Relaxed structures from a DFT study of In on P's site at the P core of the perfect 60° dislocation in InP (F-43m)

They can include metastable forms and reference structures, such as a clean host or a free molecule. Learned potentials proposed many of the starting structures, and made any amorphous part.

The host after the guest has left (288 In and 288 P atoms), relaxed in r2SCAN:
576
Lattice="19.6787 -20.5315 -0.9592 23.5939 20.5315 0.4259 0 0 16.707" pbc="T T T"
P 23.933 -3.846 -0.054
In 19.055 -2.974 -0.052
P 16.714 -3.877 0.044
In 26.343 -2.989 -0.049
P 21.712 -7.255 0.127
P 29.089 -7.187 0.142
In 24.117 -6.407 0.095
P 31.573 -3.566 0.095
P 21.518 -17.533 0.203
In 23.976 -16.657 0.193
P 24.138 -14.089 0.219
In 26.584 -13.256 0.224
P 26.642 -10.669 0.192
In 21.777 -9.815 0.199
In 29.076 -9.8 0.221
In 16.907 -6.417 0.211
In 31.516 -6.223 0.195
In 16.81 -16.683 0.264
P 16.952 -14.13 0.333
In 19.345 -13.24 0.258
P 19.379 -10.683 0.259
In 14.631 -9.869 0.401
P 14.563 -7.345 0.414
In 12.043 -3.195 0.436
In 34.199 -2.89 0.409
P 12.245 -10.716 0.528
In 9.821 -6.637 0.631
P 42.141 -0.467 0.577
In 37.466 0.437 0.611
P 34.992 -0.412 0.693
P 7.402 -7.343 0.755
P 9.757 -4.149 0.789
P 38.003 2.956 0.765
In 5.354 -2.926 0.929
In 33.45 4.063 0.938
In 35.859 7.301 0.884
P 33.442 6.569 0.998
P 6.091 -0.442 1.114
In 1.321 0.466 1.094
P 31.093 3.18 1.068
In 31.012 10.675 1.101
In 8.631 0.414 1.16
P 9.23 2.927 1.194
In 28.659 7.349 1.172
P 28.614 9.872 1.203
In 11.8 3.669 1.328
P 11.775 6.292 1.272
P 26.31 6.421 1.302
In 14.198 7.223 1.329
P 14.21 9.835 1.261
P 21.486 9.814 1.341
In 16.647 10.677 1.327
In 23.884 10.694 1.304
P 16.725 13.26 1.328
P 23.95 13.25 1.342
In 26.345 14.154 1.292
In 26.447 3.877 1.357
P 19.117 6.393 1.386
In 21.521 7.253 1.37
In 19.172 14.094 1.365
P 19.399 16.657 1.432
P 26.54 16.705 1.39
In 21.857 17.546 1.432
P 14.93 -0.538 1.539
P 16.863 2.96 1.459
P 24.107 2.959 1.471
In 19.27 3.828 1.479
P 22.166 -0.464 1.734
P 29.32 -0.419 1.719
In 17.282 0.411 1.651
In 24.528 0.427 1.718
In 22.666 -2.99 2.012
In 31.42 0.86 2.035
P 20.285 -3.851 2.055
P 27.679 -3.802 2.075
In 15.495 -3.017 2.108
In 30.119 -2.894 2.122
P 25.374 -7.242 2.195
In 20.489 -6.402 2.212
In 27.795 -6.38 2.214
P 17.937 -17.571 2.343
In 20.356 -16.657 2.295
P 20.523 -14.099 2.34
In 22.94 -13.23 2.307
P 22.991 -10.664 2.289
P 30.276 -10.712 2.326
In 25.412 -9.816 2.273
P 18.111 -7.274 2.299
P 32.729 -7.157 2.308
In 15.81 -13.244 2.435
In 18.191 -9.821 2.353
P 15.814 -10.708 2.478
In 13.363 -6.491 2.504
In 35.201 -6.386 2.454
P 13.216 -3.966 2.526
P 35.388 -3.808 2.503
In 11.052 -9.914 2.633
In 37.906 -2.991 2.564
P 11.014 -7.407 2.705
P 38.561 -0.485 2.691
In 41.014 0.432 2.668
In 34.049 0.683 2.827
In 6.287 -6.442 2.863
In 8.777 -3.183 2.915
In 36.952 3.92 2.867
P 6.372 -3.905 2.994
P 34.559 3.164 3.005
P 37.015 6.446 2.959
In 32.261 7.373 3.103
P 9.578 -0.745 3.244
P 2.459 -0.427 3.173
In 4.937 0.462 3.193
P 5.483 2.997 3.238
In 29.918 4.049 3.167
P 29.869 6.556 3.247
P 32.22 9.884 3.173
In 7.989 3.812 3.275
P 8.104 6.394 3.282
In 27.445 10.727 3.304
In 13.005 10.75 3.336
P 13.148 2.851 3.419
P 15.456 6.378 3.433
In 10.565 7.204 3.35
In 25.114 7.281 3.395
P 17.862 9.814 3.421
P 25.068 9.831 3.386
In 20.283 10.668 3.431
P 27.481 13.264 3.367
In 22.779 14.113 3.438
In 13.611 0.274 3.53
P 27.647 3.011 3.451
In 15.564 3.792 3.517
In 22.898 3.841 3.548
P 22.736 6.396 3.462
In 17.879 7.239 3.466
P 20.362 13.233 3.45
P 23.005 16.67 3.513
In 25.425 17.592 3.486
P 20.519 2.967 3.587
P 18.548 -0.457 3.783
P 25.76 -0.471 3.841
In 20.921 0.424 3.788
In 28.076 0.5 3.768
P 23.934 -3.847 4.126
In 19.05 -2.977 4.121
In 26.344 -2.989 4.129
P 16.706 -3.877 4.223
P 21.713 -7.256 4.307
P 29.09 -7.184 4.32
In 24.118 -6.408 4.274
P 31.574 -3.565 4.272
P 21.517 -17.533 4.376
In 16.811 -16.683 4.442
In 23.974 -16.655 4.367
P 24.138 -14.087 4.394
In 19.346 -13.24 4.436
In 26.581 -13.249 4.405
P 19.38 -10.683 4.438
P 26.642 -10.663 4.37
In 21.779 -9.816 4.378
In 29.076 -9.797 4.402
In 16.907 -6.418 4.386
In 31.516 -6.222 4.373
P 11.449 -0.643 4.42
P 16.953 -14.13 4.514
In 14.626 -9.85 4.572
P 14.552 -7.32 4.584
In 12.067 -3.099 4.646
In 34.201 -2.891 4.585
P 12.246 -10.714 4.707
P 42.137 -0.468 4.747
In 9.827 -6.622 4.812
In 37.473 0.437 4.789
P 7.41 -7.332 4.934
P 35.003 -0.416 4.871
P 38.004 2.957 4.943
P 9.803 -4.133 4.974
In 5.351 -2.933 5.098
In 33.451 4.066 5.116
In 35.861 7.303 5.063
P 31.093 3.185 5.243
P 33.443 6.571 5.176
P 6.047 -0.449 5.291
In 8.58 0.39 5.284
In 1.317 0.467 5.259
In 28.662 7.353 5.35
In 31.018 10.684 5.277
P 9.217 2.904 5.359
P 11.774 6.261 5.444
P 14.208 9.83 5.438
P 28.62 9.876 5.38
In 11.798 3.615 5.478
In 26.449 3.879 5.534
P 26.313 6.423 5.479
In 14.189 7.214 5.505
In 21.521 7.252 5.548
P 21.486 9.814 5.518
In 16.644 10.674 5.504
In 23.884 10.693 5.481
P 23.95 13.249 5.518
P 16.723 13.258 5.504
In 19.17 14.093 5.541
In 26.344 14.152 5.467
P 16.862 2.96 5.635
P 24.109 2.96 5.649
P 19.117 6.392 5.563
P 19.396 16.656 5.607
P 26.538 16.701 5.561
In 21.854 17.546 5.607
P 14.939 -0.545 5.71
In 19.268 3.828 5.657
In 17.281 0.412 5.834
P 22.165 -0.463 5.912
P 29.321 -0.419 5.894
In 24.527 0.428 5.895
P 20.279 -3.849 6.23
In 22.661 -2.99 6.188
In 31.425 0.858 6.192
P 27.68 -3.801 6.253
In 15.502 -3.013 6.301
In 30.12 -2.893 6.299
P 25.375 -7.242 6.374
In 20.487 -6.4 6.388
In 27.796 -6.379 6.392
P 17.94 -17.576 6.518
In 20.358 -16.66 6.472
P 20.526 -14.101 6.517
In 22.942 -13.232 6.485
P 22.993 -10.666 6.466
P 30.277 -10.722 6.501
In 18.189 -9.82 6.53
In 25.413 -9.817 6.453
P 18.108 -7.273 6.477
P 32.728 -7.16 6.484
In 15.807 -13.234 6.61
In 35.2 -6.388 6.63
P 15.808 -10.695 6.651
In 13.364 -6.48 6.688
P 13.221 -3.96 6.717
P 35.387 -3.809 6.681
In 37.904 -2.993 6.74
In 11.052 -9.91 6.812
In 41.017 0.428 6.844
P 11.017 -7.403 6.884
P 38.563 -0.487 6.869
In 6.284 -6.443 7.042
In 34.048 0.683 6.998
In 36.952 3.923 7.045
In 8.77 -3.176 7.086
P 37.014 6.449 7.138
P 6.369 -3.909 7.165
P 34.56 3.164 7.182
P 2.432 -0.429 7.346
In 29.919 4.048 7.346
In 32.261 7.376 7.28
P 9.53 -0.734 7.396
In 4.897 0.467 7.362
P 5.477 2.995 7.412
In 7.988 3.804 7.442
P 29.871 6.556 7.424
P 32.22 9.887 7.35
P 8.103 6.388 7.454
In 10.568 7.188 7.52
In 13.003 10.747 7.512
In 27.445 10.727 7.481
P 27.479 13.263 7.543
P 13.14 2.841 7.588
P 27.648 3.012 7.628
P 15.451 6.372 7.609
P 22.736 6.396 7.638
In 17.874 7.235 7.642
In 25.114 7.281 7.572
P 17.86 9.811 7.597
P 25.068 9.83 7.563
In 20.281 10.666 7.607
P 20.36 13.231 7.626
In 22.777 14.111 7.614
In 13.562 0.259 7.674
In 15.555 3.784 7.692
In 22.897 3.842 7.725
P 23 16.668 7.687
In 25.421 17.588 7.659
P 20.518 2.968 7.764
In 28.079 0.501 7.945
P 18.549 -0.455 7.962
P 25.762 -0.469 8.018
In 20.92 0.426 7.966
P 23.933 -3.846 8.301
In 19.049 -2.975 8.301
In 26.343 -2.988 8.305
In 24.117 -6.407 8.45
P 16.706 -3.877 8.412
P 31.574 -3.567 8.45
In 23.975 -16.658 8.544
P 26.643 -10.671 8.548
P 21.713 -7.256 8.481
P 29.09 -7.189 8.497
In 31.516 -6.224 8.55
P 21.516 -17.534 8.554
In 16.813 -16.688 8.615
P 24.139 -14.091 8.572
In 26.585 -13.259 8.582
In 19.348 -13.241 8.611
P 19.381 -10.685 8.612
In 21.779 -9.816 8.553
In 29.077 -9.804 8.577
In 16.904 -6.416 8.566
P 11.393 -0.633 8.585
P 16.956 -14.135 8.681
In 14.622 -9.841 8.751
P 14.547 -7.311 8.768
In 12.058 -3.081 8.834
In 34.2 -2.891 8.763
P 12.244 -10.707 8.888
P 42.134 -0.47 8.927
In 9.825 -6.619 8.991
P 34.996 -0.414 9.047
In 37.471 0.436 8.966
P 7.409 -7.333 9.112
P 9.797 -4.133 9.143
P 38.005 2.955 9.118
In 35.86 7.308 9.241
In 5.342 -2.938 9.269
In 33.452 4.068 9.292
In 8.511 0.387 9.421
In 1.311 0.466 9.441
P 31.095 3.182 9.421
P 33.444 6.573 9.352
P 5.996 -0.447 9.456
P 9.204 2.894 9.527
In 28.661 7.354 9.526
In 31.017 10.684 9.455
In 11.788 3.597 9.649
P 11.772 6.249 9.619
P 14.206 9.826 9.614
P 28.619 9.876 9.557
In 26.341 14.149 9.644
In 26.448 3.879 9.711
P 19.115 6.39 9.739
P 26.313 6.423 9.656
In 14.185 7.209 9.68
In 21.519 7.251 9.724
P 21.485 9.812 9.694
In 16.642 10.672 9.68
In 23.883 10.691 9.658
P 23.947 13.247 9.694
P 16.722 13.256 9.681
In 19.168 14.091 9.718
P 26.531 16.698 9.736
P 16.856 2.957 9.811
P 24.108 2.96 9.826
In 19.263 3.825 9.833
P 19.394 16.654 9.783
In 21.851 17.544 9.783
P 14.92 -0.544 9.878
In 17.263 0.405 10.005
P 22.165 -0.462 10.089
P 29.322 -0.418 10.072
In 24.527 0.428 10.071
P 20.283 -3.849 10.406
P 27.679 -3.802 10.428
In 22.663 -2.989 10.364
In 31.422 0.862 10.388
P 25.374 -7.244 10.55
In 15.477 -3.008 10.479
In 30.119 -2.893 10.476
P 22.992 -10.667 10.643
In 25.413 -9.819 10.628
In 20.489 -6.4 10.563
In 27.796 -6.38 10.567
P 17.939 -17.574 10.697
In 20.358 -16.662 10.65
P 20.525 -14.103 10.694
In 22.942 -13.233 10.662
P 30.277 -10.727 10.677
In 18.193 -9.82 10.705
P 18.111 -7.273 10.652
P 32.728 -7.162 10.661
In 15.812 -13.249 10.779
P 15.818 -10.715 10.81
In 35.2 -6.389 10.807
In 13.354 -6.447 10.866
P 13.192 -3.928 10.928
P 35.389 -3.81 10.857
In 37.907 -2.994 10.918
In 11.052 -9.896 10.994
P 38.566 -0.488 11.046
In 41.02 0.429 11.025
P 11.012 -7.388 11.069
In 6.283 -6.442 11.219
In 34.052 0.682 11.181
In 36.953 3.919 11.22
P 6.364 -3.91 11.338
In 8.764 -3.17 11.251
P 37.016 6.445 11.311
P 34.56 3.163 11.358
P 9.47 -0.715 11.518
P 2.428 -0.43 11.528
In 29.918 4.052 11.52
In 32.262 7.379 11.456
P 32.222 9.89 11.528
In 4.894 0.464 11.551
P 5.475 2.99 11.591
In 7.988 3.785 11.618
P 8.104 6.375 11.633
P 29.87 6.559 11.6
In 10.568 7.182 11.693
In 25.113 7.28 11.748
P 25.067 9.829 11.739
In 13.002 10.744 11.688
In 27.444 10.725 11.658
P 27.478 13.262 11.72
P 13.14 2.84 11.767
P 27.648 3.012 11.804
P 15.451 6.375 11.784
P 22.735 6.396 11.815
In 17.874 7.236 11.818
P 17.86 9.812 11.773
In 20.28 10.666 11.783
P 20.358 13.231 11.803
In 22.774 14.111 11.79
In 25.415 17.588 11.834
In 13.571 0.254 11.872
P 20.515 2.968 11.94
In 15.552 3.788 11.867
In 22.895 3.841 11.902
P 22.996 16.667 11.864
P 18.545 -0.455 12.133
In 20.916 0.425 12.142
In 28.076 0.5 12.121
P 25.76 -0.471 12.194
P 23.933 -3.847 12.477
In 19.048 -2.974 12.473
In 26.344 -2.989 12.481
In 24.116 -6.408 12.626
P 16.706 -3.873 12.58
P 31.575 -3.567 12.626
P 21.518 -17.535 12.734
In 23.976 -16.66 12.724
P 24.139 -14.092 12.75
P 26.643 -10.672 12.723
In 21.778 -9.816 12.73
In 29.076 -9.803 12.75
P 21.712 -7.255 12.658
P 29.09 -7.189 12.672
In 16.907 -6.413 12.74
In 31.516 -6.224 12.725
P 11.339 -0.605 12.685
In 16.812 -16.684 12.794
In 26.585 -13.26 12.755
In 19.346 -13.241 12.788
P 19.38 -10.684 12.79
P 16.953 -14.132 12.862
In 14.634 -9.879 12.907
P 14.569 -7.359 12.898
In 34.202 -2.893 12.939
P 12.246 -10.717 13.059
In 12.032 -3.031 13.09
P 42.139 -0.468 13.11
In 37.476 0.435 13.142
In 9.829 -6.589 13.178
P 35.006 -0.418 13.223
P 7.415 -7.326 13.29
P 9.77 -4.097 13.339
P 38.005 2.955 13.295
In 5.333 -2.936 13.438
In 35.859 7.3 13.414
In 33.45 4.065 13.468
P 33.442 6.569 13.528
P 6.013 -0.454 13.634
In 8.555 0.343 13.629
In 1.32 0.463 13.629
P 31.091 3.185 13.596
In 31.019 10.69 13.631
P 9.203 2.871 13.71
In 28.662 7.354 13.703
P 28.621 9.878 13.733
In 11.775 3.594 13.816
P 11.772 6.247 13.797
P 26.313 6.424 13.832
P 14.206 9.826 13.791
In 23.881 10.691 13.834
In 26.337 14.148 13.819
In 26.449 3.879 13.887
P 19.115 6.39 13.915
In 14.185 7.209 13.855
In 21.518 7.251 13.9
P 21.483 9.812 13.871
In 16.643 10.672 13.857
P 23.944 13.246 13.87
P 16.723 13.257 13.858
In 19.17 14.092 13.896
P 26.525 16.696 13.91
P 16.855 2.954 13.984
P 24.109 2.96 14.001
In 19.261 3.825 14.009
P 19.397 16.655 13.963
In 21.856 17.545 13.964
P 14.908 -0.519 14.11
P 29.32 -0.42 14.246
In 17.262 0.395 14.18
In 24.527 0.428 14.248
P 22.164 -0.462 14.264
In 22.662 -2.989 14.54
In 31.425 0.855 14.536
P 20.28 -3.848 14.582
P 27.679 -3.803 14.605
In 15.486 -2.998 14.649
P 25.374 -7.244 14.726
In 20.486 -6.399 14.741
In 27.795 -6.381 14.743
In 30.119 -2.894 14.651
In 20.357 -16.659 14.827
In 22.941 -13.232 14.838
P 22.991 -10.666 14.819
In 25.412 -9.818 14.803
P 18.108 -7.274 14.828
P 32.728 -7.16 14.838
P 17.938 -17.573 14.874
P 20.524 -14.101 14.871
P 30.276 -10.72 14.853
In 18.189 -9.821 14.882
In 15.809 -13.241 14.961
P 15.81 -10.705 14.998
In 13.402 -6.566 15.011
In 35.2 -6.388 14.984
P 13.264 -4.074 15.044
P 35.388 -3.809 15.035
In 37.906 -2.992 15.095
In 11.046 -9.914 15.162
P 11.023 -7.41 15.233
P 38.563 -0.486 15.226
In 41.017 0.43 15.203
In 34.045 0.68 15.348
In 6.273 -6.454 15.393
In 8.707 -3.179 15.449
In 36.951 3.919 15.396
P 6.319 -3.921 15.519
P 34.558 3.161 15.534
P 37.014 6.445 15.488
In 32.259 7.371 15.632
P 2.455 -0.429 15.713
In 4.931 0.46 15.735
In 29.917 4.046 15.7
P 32.216 9.881 15.703
P 11.578 -1.127 15.791
P 9.457 -0.733 15.78
P 5.482 2.992 15.771
In 7.993 3.789 15.79
P 8.105 6.378 15.809
P 29.868 6.553 15.778
In 27.441 10.721 15.833
In 10.565 7.191 15.863
In 25.113 7.279 15.924
P 25.064 9.827 15.916
In 13.003 10.747 15.864
P 27.469 13.257 15.896
P 13.123 2.887 15.97
P 27.646 3.01 15.981
In 15.568 3.791 16.046
P 15.452 6.376 15.962
P 22.735 6.395 15.991
In 17.877 7.237 15.994
P 17.861 9.813 15.951
In 20.282 10.667 15.961
P 20.362 13.233 15.981
In 22.779 14.113 15.968
P 23.006 16.669 16.044
In 25.429 17.59 16.016
In 13.585 0.358 16.135
P 20.517 2.968 16.115
In 22.896 3.841 16.077
P 18.55 -0.457 16.311
In 20.92 0.425 16.319
In 28.079 0.5 16.298
P 25.762 -0.47 16.37
